Relaxed structures: Pm-3m LaMg(111) on I4/mcm Nb5Si3(101)

4 cells of LaMg(111) on 2 of Nb5Si3(101), with [1-21] along [010]; the film is strained by +3.3% and +0.2% in the plane and −0.5% along its normal. The learned potential PET-MAD placed the film on the substrate, for up to three pairs of terminations. DFT then relaxed up to 6 Å on each side of the interface, with the rest of the substrate held and the rest of the film rigid, and the same atoms of each slab alone.

The interface (24 La, 24 Mg, 60 Nb and 36 Si atoms), relaxed in r2SCAN+rVV10:
144
Lattice="-6.6819 7.4813 0 -8.3765 -7.4813 0 0 0 40.32" pbc="T T F"
Nb -12.903 -1.761 7.217
Nb -5.374 -1.76 7.217
Nb -8.789 -4.218 7.846
Nb -7.942 3.263 7.846
Si -11.963 0.523 8.014
Si -4.433 0.523 8.014
Si -11.231 -3.418 8.138
Si -10.384 4.063 8.138
Nb -7.856 -6.94 8.219
Nb -7.009 0.542 8.219
Nb -9.929 -1.125 8.359
Nb -2.4 -1.125 8.359
Nb -6.126 -4.466 8.622
Nb -5.278 3.015 8.622
Si -7.498 -2.144 8.727
Si -6.651 5.337 8.727
Nb -9.862 1.666 9.177
Nb -2.333 1.666 9.177
Nb -12.605 -1.634 9.807
Nb -5.076 -1.634 9.807
Si -8.31 -5.269 10.234
Si -7.463 2.213 10.234
Nb -9.713 -2.986 10.445
Nb -8.866 4.495 10.445
Nb -7.888 -0.328 10.555
Si -11.226 3.39 10.624
Si -3.697 3.39 10.624
Nb -7.041 7.154 10.555
Nb -12.615 1.135 10.776
Nb -5.086 1.135 10.776
Si -10.511 -0.469 10.999
Si -2.982 -0.469 10.999
Nb -6.96 -3.286 11.388
Nb -6.113 4.195 11.388
Nb -9.688 1.837 12.094
Nb -2.159 1.837 12.094
Si -13.659 -0.963 12.459
Si -6.13 -0.963 12.459
Nb -11.563 -2.576 12.705
Nb -4.034 -2.576 12.705
Si -5.411 -4.833 12.845
Nb -8.752 -1.092 12.845
Nb -1.223 -1.092 12.845
Si -4.564 2.649 12.845
Nb -7.808 -5.947 12.985
Nb -6.96 1.534 12.985
Si -9.175 -3.683 13.231
Si -8.328 3.798 13.231
Nb -11.563 0.176 13.629
Nb -4.034 0.176 13.629
Nb -6.788 -3.117 14.317
Nb -5.941 4.364 14.317
Si -9.175 0.742 14.715
Si -1.646 0.742 14.715
Nb -10.543 3.019 14.95
Nb -3.022 3 14.965
Si -6.27 -5.594 15.091
Nb -9.6 -1.858 15.108
Nb -2.076 -1.854 15.136
Si -5.412 1.881 15.112
Nb -14.325 -0.381 15.239
Nb -6.787 -0.374 15.246
Si -12.212 -1.982 15.491
Si -4.68 -1.978 15.524
Nb -8.668 -4.783 15.872
Nb -7.809 2.71 15.883
Nb -11.387 0.349 16.542
Nb -3.867 0.344 16.617
Si -7.823 -2.476 16.947
Si -6.981 5.02 16.974
Nb -5.699 -4.089 17.195
Nb -4.837 3.392 17.218
Si -7.131 -6.344 17.329
Nb -10.469 -2.674 17.382
Nb -8.657 0.01 17.443
Si -6.269 1.139 17.364
Nb -2.953 -2.598 17.475
Nb -1.123 0.006 17.559
Si -9.998 2.314 17.711
Si -2.487 2.252 17.866
Nb -13.258 -1.291 18.112
Nb -5.745 -1.299 18.152
Nb -7.616 2.898 18.746
Nb -8.41 -4.606 18.752
Si -10.824 -0.729 18.996
Si -3.379 -0.743 19.262
Nb -12.21 1.571 19.282
Nb -4.785 1.599 19.442
Nb -8.514 -1.948 19.617
Si -7.167 0.419 19.645
Nb -11.204 -3.397 19.746
Si -14.59 0.411 19.731
Nb -7.634 5.636 19.687
Si -6.28 -3.423 19.793
Si -5.437 4.192 19.791
Nb -10.36 3.905 19.857
Mg -9.578 0.96 20.582
La -2.053 1.26 21.109
La -12.455 -0.794 21.465
La -5.66 -1.157 21.598
Mg -7.35 -4.957 21.723
La -7.251 2.798 21.759
Mg -2.56 -1.948 22.277
Mg -4.137 3.575 22.33
La -9.369 -2.438 23.014
La -10.971 2.852 23.156
La -6.566 6.969 23.421
La -5.669 1.067 23.722
Mg -2.273 1.866 24.531
Mg -6.331 -2.121 24.741
Mg -11.726 -0.158 24.718
Mg -7.698 3.802 24.754
La -7.361 -5.152 25.479
La -8.49 0.491 25.547
La -3.127 -1.306 25.646
La -4.365 4.243 25.644
Mg -9.501 -2.645 26.85
Mg -5.312 1.096 26.85
Mg -10.747 2.966 26.85
Mg -6.559 6.707 26.85
La -6.293 -2.021 27.988
La -11.728 -0.151 27.988
La -2.105 1.719 27.988
La -7.54 3.59 27.988
Mg -7.259 -5.155 29.073
Mg -3.071 -1.415 29.073
Mg -8.506 0.456 29.073
Mg -4.318 4.196 29.073
La -9.475 -2.674 30.198
La -5.287 1.067 30.198
La -10.722 2.937 30.198
La -6.533 6.678 30.198
Mg -6.266 -2.05 31.555
Mg -11.7 -0.18 31.555
Mg -2.077 1.69 31.555
Mg -7.512 3.561 31.555
La -7.218 -5.197 32.404
La -3.03 -1.456 32.404
La -8.465 0.414 32.404
La -4.277 4.155 32.404
Mg -9.408 -2.741 33.329
Mg -5.219 1 33.329
Mg -10.654 2.87 33.329
Mg -6.466 6.611 33.329

The strained slab of Pm-3m LaMg(111) alone (24 La and 24 Mg atoms), relaxed in r2SCAN+rVV10:
48
Lattice="-6.6819 7.4813 0 -8.3765 -7.4813 0 0 0 25.6" pbc="T T F"
La -6.53 -1.878 6.791
La -11.974 -0.02 6.791
La -2.351 1.845 6.787
La -7.78 3.725 6.785
Mg -7.497 -5.026 7.737
Mg -3.302 -1.291 7.75
Mg -8.743 0.586 7.743
Mg -4.552 4.318 7.745
La -9.66 -2.6 8.893
La -5.476 1.135 8.893
La -10.915 3.007 8.895
La -6.716 6.753 8.89
Mg -6.429 -2.007 10.078
Mg -11.862 -0.138 10.077
Mg -2.242 1.734 10.074
Mg -7.678 3.606 10.072
La -7.384 -5.154 11.103
La -3.196 -1.412 11.107
La -8.63 0.458 11.105
La -4.443 4.198 11.105
Mg -9.598 -2.675 12.313
Mg -5.409 1.065 12.313
Mg -10.844 2.936 12.313
Mg -6.656 6.676 12.313
La -6.39 -2.052 13.451
La -11.825 -0.182 13.451
La -2.202 1.689 13.451
La -7.637 3.559 13.451
Mg -7.356 -5.186 14.536
Mg -3.168 -1.446 14.536
Mg -8.603 0.425 14.536
Mg -4.415 4.165 14.536
La -9.572 -2.705 15.661
La -5.383 1.036 15.661
La -10.819 2.906 15.661
La -6.63 6.647 15.661
Mg -6.362 -2.081 17.018
Mg -11.797 -0.211 17.018
Mg -2.174 1.66 17.018
Mg -7.609 3.53 17.018
La -7.315 -5.228 17.867
La -3.127 -1.487 17.867
La -8.562 0.383 17.867
La -4.374 4.124 17.867
Mg -9.505 -2.772 18.792
Mg -5.316 0.969 18.792
Mg -10.751 2.839 18.792
Mg -6.563 6.58 18.792

The interface (24 La, 24 Mg, 60 Nb and 36 Si atoms), relaxed in r2SCAN+rVV10:
144
Lattice="-6.6819 7.4813 0 -8.3765 -7.4813 0 0 0 40.32" pbc="T T F"
Nb -8.863 -4.212 7.451
Nb -8.016 3.269 7.451
Nb -7.892 -6.87 7.805
Si -11.301 -3.387 7.822
Si -11.984 0.47 7.802
Si -4.454 0.47 7.802
Nb -7.045 0.611 7.805
Si -10.453 4.094 7.822
Nb -9.896 -1.178 8.001
Nb -2.367 -1.179 8.001
Nb -6.178 -4.548 8.226
Nb -5.33 2.934 8.226
Si -7.466 -2.195 8.293
Si -6.619 5.286 8.293
Nb -9.855 1.66 8.773
Nb -2.326 1.661 8.773
Nb -12.61 -1.642 9.326
Nb -5.081 -1.642 9.326
Si -8.32 -5.271 9.831
Si -7.473 2.21 9.831
Nb -9.707 -3 10.056
Nb -7.892 -0.336 10.102
Nb -8.86 4.481 10.056
Nb -7.045 7.146 10.102
Si -11.229 3.393 10.208
Si -3.7 3.393 10.208
Nb -12.639 1.122 10.384
Nb -5.11 1.122 10.384
Si -10.54 -0.496 10.594
Si -3.011 -0.496 10.594
Nb -6.949 -3.285 10.961
Nb -6.101 4.196 10.961
Nb -9.695 1.825 11.679
Nb -2.166 1.825 11.679
Si -13.666 -0.968 12.028
Si -6.137 -0.968 12.028
Nb -11.572 -2.571 12.299
Nb -4.043 -2.57 12.299
Si -5.411 -4.833 12.429
Nb -8.752 -1.092 12.429
Nb -1.223 -1.092 12.429
Si -4.564 2.649 12.429
Nb -7.808 -5.947 12.569
Nb -6.96 1.534 12.569
Si -9.175 -3.683 12.814
Si -8.328 3.798 12.814
Nb -11.563 0.176 13.212
Nb -4.034 0.176 13.212
Nb -6.788 -3.117 13.901
Nb -5.941 4.364 13.901
Si -9.175 0.742 14.299
Si -1.646 0.742 14.299
Nb -10.543 3.006 14.545
Nb -3.014 3.006 14.545
Si -6.273 -5.594 14.665
Nb -9.599 -1.86 14.693
Nb -2.083 -1.86 14.708
Si -5.417 1.877 14.688
Nb -14.321 -0.379 14.815
Nb -6.788 -0.376 14.84
Si -12.217 -1.979 15.077
Si -4.683 -1.986 15.111
Nb -8.663 -4.762 15.448
Nb -7.807 2.709 15.464
Nb -11.39 0.355 16.124
Nb -3.876 0.333 16.184
Si -6.987 5.023 16.546
Si -7.83 -2.454 16.587
Nb -5.71 -4.065 16.738
Nb -4.849 3.408 16.764
Si -7.137 -6.341 16.89
Nb -10.467 -2.644 16.969
Si -6.26 1.148 16.962
Nb -2.941 -2.594 17.056
Nb -8.64 0.037 17.072
Nb -1.118 0.016 17.114
Si -10.018 2.328 17.328
Si -2.52 2.259 17.354
Nb -13.257 -1.276 17.719
Nb -5.737 -1.282 17.779
Nb -8.5 -4.634 18.302
Nb -7.605 2.903 18.323
Si -10.82 -0.688 18.586
Si -3.36 -0.763 18.841
Nb -12.253 1.558 18.878
Nb -4.712 1.573 19.044
Nb -7.62 5.675 19.247
Nb -11.146 -3.507 19.337
Si -6.385 -3.413 19.278
Nb -8.581 -1.809 19.33
Si -5.387 4.171 19.323
Si -14.597 0.407 19.41
Si -7.159 0.489 19.365
Nb -10.417 3.916 19.486
Nb -9.627 1.28 19.842
Nb -2.018 1.148 19.911
La -12.298 -1.039 21.098
La -5.619 -1.321 21.208
La -8.37 -4.665 21.329
La -7.086 2.98 21.376
Mg -12.015 2.243 21.691
Mg -2.459 -1.309 21.808
Mg -3.583 3.093 21.869
Mg -8.451 0.05 22.108
La -6.249 6.91 23.181
La -9.669 3.148 23.279
La -9.376 -2.618 23.427
La -5.118 0.78 23.365
Mg -11.169 0.108 24.237
Mg -1.871 1.627 24.193
Mg -5.862 -2.365 24.358
Mg -6.721 3.653 24.58
La -6.871 -5.284 25.344
La -12.044 -3.158 25.347
La -2.547 -1.573 25.416
La -7.889 0.337 25.453
Mg -8.908 -2.786 26.616
Mg -4.72 0.955 26.616
Mg -10.155 2.825 26.616
Mg -5.967 6.566 26.616
La -5.701 -2.163 27.754
La -11.136 -0.292 27.754
La -1.512 1.578 27.754
La -6.947 3.448 27.754
Mg -6.667 -5.297 28.839
Mg -2.479 -1.556 28.839
Mg -7.914 0.314 28.839
Mg -3.726 4.055 28.839
La -8.883 -2.815 29.964
La -4.694 0.925 29.964
La -10.129 2.796 29.964
La -5.941 6.536 29.964
Mg -5.673 -2.192 31.322
Mg -11.108 -0.321 31.322
Mg -1.485 1.549 31.322
Mg -6.92 3.419 31.322
La -6.626 -5.339 32.171
La -2.438 -1.598 32.171
La -7.873 0.272 32.171
La -3.684 4.013 32.171
Mg -8.815 -2.882 33.095
Mg -4.627 0.858 33.095
Mg -10.062 2.729 33.095
Mg -5.874 6.469 33.095

The interface (24 La, 24 Mg, 60 Nb and 36 Si atoms), relaxed in r2SCAN+rVV10:
144
Lattice="-6.6819 7.4813 0 -8.3765 -7.4813 0 0 0 40.32" pbc="T T F"
Nb -12.903 -1.761 7.234
Nb -5.374 -1.76 7.234
Nb -8.789 -4.218 7.863
Nb -7.942 3.263 7.863
Si -11.963 0.523 8.031
Si -4.433 0.523 8.031
Nb -7.856 -6.94 8.236
Si -11.231 -3.418 8.155
Nb -7.009 0.542 8.236
Si -10.384 4.063 8.155
Nb -9.929 -1.125 8.376
Nb -2.4 -1.125 8.376
Nb -6.126 -4.466 8.639
Nb -5.278 3.015 8.639
Si -7.498 -2.144 8.745
Si -6.651 5.337 8.745
Nb -9.862 1.666 9.194
Nb -2.333 1.666 9.194
Nb -12.605 -1.634 9.824
Nb -5.076 -1.634 9.824
Si -8.31 -5.269 10.251
Si -7.463 2.213 10.251
Nb -9.713 -2.986 10.462
Nb -8.866 4.495 10.462
Nb -7.888 -0.328 10.572
Si -11.226 3.39 10.641
Si -3.697 3.39 10.641
Nb -7.041 7.154 10.572
Nb -12.615 1.135 10.793
Nb -5.086 1.135 10.793
Si -10.511 -0.469 11.016
Si -2.982 -0.469 11.016
Nb -6.96 -3.286 11.405
Nb -6.113 4.195 11.405
Nb -9.688 1.837 12.111
Nb -2.159 1.837 12.111
Si -13.659 -0.963 12.476
Si -6.13 -0.963 12.476
Nb -11.563 -2.576 12.722
Nb -4.034 -2.576 12.722
Si -5.411 -4.833 12.862
Nb -8.752 -1.092 12.862
Nb -1.223 -1.092 12.862
Si -4.564 2.649 12.862
Nb -7.808 -5.947 13.002
Nb -6.96 1.534 13.002
Si -9.175 -3.683 13.248
Si -8.328 3.798 13.248
Nb -11.563 0.176 13.646
Nb -4.034 0.176 13.646
Nb -6.788 -3.117 14.334
Nb -5.941 4.364 14.334
Si -9.175 0.742 14.732
Si -1.646 0.742 14.732
Nb -10.539 3.016 14.977
Nb -3.022 3.007 14.975
Nb -9.605 -1.862 15.135
Si -12.94 1.879 15.097
Si -5.418 1.879 15.123
Nb -8.757 5.626 15.15
Nb -14.316 -0.375 15.253
Nb -6.79 -0.379 15.256
Si -12.212 -1.983 15.521
Si -4.673 -1.978 15.54
Nb -8.645 -4.773 15.87
Nb -7.808 2.702 15.899
Nb -3.861 0.348 16.615
Nb -11.379 0.353 16.576
Si -7.819 -2.455 16.98
Si -6.998 5.005 17.004
Nb -5.696 -4.085 17.165
Nb -4.856 3.386 17.225
Si -7.104 -6.334 17.347
Nb -10.484 -2.642 17.442
Si -6.278 1.119 17.381
Nb -2.941 -2.618 17.492
Nb -8.673 0.015 17.483
Nb -1.115 0.029 17.48
Si -10.022 2.304 17.811
Si -2.526 2.281 17.839
Nb -13.256 -1.296 18.104
Nb -5.696 -1.312 18.205
Nb -8.482 -4.608 18.695
Nb -7.639 2.863 18.748
Si -10.84 -0.678 19.09
Si -3.309 -0.673 19.192
Nb -12.212 1.573 19.37
Nb -4.796 1.595 19.491
Si -6.364 -3.426 19.639
Si -7.172 0.394 19.612
Si -7.931 -7.023 19.679
Nb -8.568 -1.964 19.651
Si -5.53 4.141 19.69
Nb -7.629 5.735 19.666
Nb -11.267 -3.395 19.834
Nb -10.479 3.982 19.884
Mg -1.972 1.327 20.513
Mg -12.721 -0.859 21.074
Mg -6.294 -1.437 21.317
La -9.497 0.656 21.464
Mg -7.873 3.569 21.492
La -7.586 -4.912 21.942
La -3.368 -1.004 22.279
La -4.681 3.707 22.514
Mg -9.949 -2.493 22.755
Mg -11.093 3.305 22.926
Mg -6.831 6.649 22.909
Mg -6.252 1 23.109
La -2.559 1.799 24.315
La -12.164 -0.012 24.394
La -6.875 -2.009 24.489
La -8.082 3.754 24.587
Mg -8.96 0.552 25.275
Mg -7.773 -5.11 25.478
Mg -3.636 -1.307 25.566
Mg -4.816 4.369 25.634
La -9.97 -2.585 26.605
La -5.782 1.155 26.605
La -11.217 3.025 26.605
La -7.028 6.766 26.605
Mg -6.762 -1.962 27.743
Mg -12.197 -0.092 27.743
Mg -2.574 1.779 27.743
Mg -8.009 3.649 27.743
La -7.719 -5.1 28.849
La -3.531 -1.359 28.849
La -8.966 0.511 28.849
La -4.777 4.252 28.849
Mg -9.927 -2.624 30.013
Mg -5.739 1.116 30.013
Mg -11.174 2.987 30.013
Mg -6.986 6.727 30.013
La -6.703 -2.015 31.19
La -12.139 -0.145 31.19
La -2.515 1.725 31.19
La -7.95 3.595 31.19
Mg -7.65 -5.167 32.205
Mg -3.462 -1.427 32.205
Mg -8.897 0.444 32.205
Mg -4.708 4.184 32.205
La -9.862 -2.688 33.231
La -5.674 1.053 33.231
La -11.109 2.923 33.231
La -6.92 6.664 33.231

The strained slab of Pm-3m LaMg(111) alone (24 La and 24 Mg atoms), relaxed in r2SCAN+rVV10:
48
Lattice="-6.6819 7.4813 0 -8.3765 -7.4813 0 0 0 25.6" pbc="T T F"
Mg -6.864 -1.847 6.75
Mg -12.333 0.004 6.758
Mg -2.69 1.899 6.757
Mg -8.159 3.737 6.756
La -7.816 -5.01 7.725
La -3.625 -1.269 7.732
La -9.078 0.57 7.726
La -4.901 4.321 7.72
Mg -10.047 -2.566 8.566
Mg -5.85 1.181 8.564
Mg -11.264 3.062 8.557
Mg -7.078 6.808 8.558
La -6.816 -1.948 9.937
La -12.243 -0.068 9.939
La -2.625 1.784 9.94
La -8.052 3.675 9.939
Mg -7.785 -5.074 11.042
Mg -3.598 -1.336 11.046
Mg -9.025 0.542 11.042
Mg -4.833 4.279 11.038
La -9.989 -2.6 12.159
La -5.8 1.14 12.159
La -11.235 3.011 12.159
La -7.047 6.751 12.159
Mg -6.781 -1.977 13.297
Mg -12.216 -0.106 13.297
Mg -2.593 1.764 13.297
Mg -8.028 3.634 13.297
La -7.738 -5.114 14.403
La -3.549 -1.374 14.403
La -8.984 0.497 14.403
La -4.796 4.237 14.403
Mg -9.946 -2.639 15.567
Mg -5.758 1.102 15.567
Mg -11.193 2.972 15.567
Mg -7.005 6.713 15.567
La -6.722 -2.03 16.743
La -12.157 -0.16 16.743
La -2.534 1.71 16.743
La -7.969 3.581 16.743
Mg -7.669 -5.182 17.759
Mg -3.481 -1.441 17.759
Mg -8.915 0.429 17.759
Mg -4.727 4.17 17.759
La -9.881 -2.702 18.785
La -5.692 1.038 18.785
La -11.127 2.909 18.785
La -6.939 6.649 18.785
